Relaxed structures: Fm-3m Au(100) on P21/c NdS2(100)

4 cells of Au(100) on 1 of NdS2(100), with [001] along [010]; the film is strained by −1.9% and −2.2% in the plane and +3.2% along its normal. The learned potential PET-MAD placed the film on the substrate, for up to three pairs of terminations. DFT then relaxed up to 6 Å on each side of the interface, with the rest of the substrate held and the rest of the film rigid, and the same atoms of each slab alone.

The interface (Au24Nd12S24), relaxed in r2SCAN+rVV10:
60
Lattice="4.0351 0 0 0 8.0378 0 0 0 50.4" pbc="T T F"
S 1.075 1.015 7.44
S 0.944 5.035 7.443
Nd 3.2 2.971 8.275
Nd 2.854 6.991 8.274
S 1.396 3.16 10.515
S 0.62 7.18 10.516
S 3.411 0.851 10.558
S 2.641 4.869 10.558
Nd 1.167 1.036 12.826
Nd 0.85 5.054 12.826
S 3.071 3.005 13.566
S 2.981 7.024 13.566
S 1.054 1.003 15.721
S 0.964 5.022 15.721
Nd 3.185 2.973 16.462
Nd 2.868 6.992 16.462
S 3.409 0.858 18.713
S 1.391 3.153 18.673
S 2.644 4.877 18.713
S 0.626 7.172 18.673
Nd 1.167 1.038 20.924
Nd 0.85 5.057 20.924
S 3.071 3.008 21.665
S 2.981 7.027 21.665
S 1.054 1.006 23.82
S 0.964 5.025 23.82
Nd 3.185 2.976 24.56
Nd 2.868 6.995 24.56
S 3.417 0.847 26.829
S 1.411 3.135 26.79
S 2.676 4.866 26.828
S 0.638 7.149 26.781
Nd 1.181 1.014 29.036
Nd 0.91 5.034 29.048
S 3.112 2.978 29.732
S 3.03 7.004 29.736
Au 1.214 0.763 32.242
Au 3.241 2.761 32.205
Au 1.212 4.781 32.241
Au 3.238 6.78 32.206
Au 3.235 0.765 34.376
Au 1.218 2.773 34.378
Au 3.234 4.783 34.376
Au 1.214 6.791 34.379
Au 1.224 0.757 36.547
Au 3.239 2.77 36.492
Au 1.223 4.776 36.547
Au 3.237 6.789 36.492
Au 3.242 0.755 38.649
Au 1.225 2.765 38.649
Au 3.242 4.774 38.649
Au 1.225 6.784 38.649
Au 1.221 0.75 40.785
Au 3.238 2.76 40.785
Au 1.221 4.769 40.785
Au 3.238 6.779 40.785
Au 3.239 0.751 42.908
Au 1.222 2.76 42.908
Au 3.239 4.769 42.908
Au 1.222 6.779 42.908

The strained slab of Fm-3m Au(100) alone (Au24), relaxed in r2SCAN+rVV10:
24
Lattice="4.0351 0 0 0 8.0378 0 0 0 24" pbc="T T F"
Au 1.254 0.732 6.712
Au 3.272 2.742 6.712
Au 1.254 4.752 6.712
Au 3.272 6.761 6.712
Au 3.269 0.732 8.807
Au 1.252 2.742 8.806
Au 3.27 4.752 8.808
Au 1.252 6.761 8.808
Au 1.25 0.732 10.941
Au 3.268 2.74 10.941
Au 1.25 4.749 10.942
Au 3.268 6.759 10.942
Au 3.267 0.73 13.059
Au 1.25 2.74 13.059
Au 3.267 4.749 13.059
Au 1.25 6.759 13.059
Au 1.245 0.725 15.195
Au 3.263 2.735 15.195
Au 1.245 4.744 15.195
Au 3.263 6.754 15.195
Au 3.264 0.726 17.319
Au 1.246 2.735 17.319
Au 3.264 4.745 17.319
Au 1.246 6.754 17.319
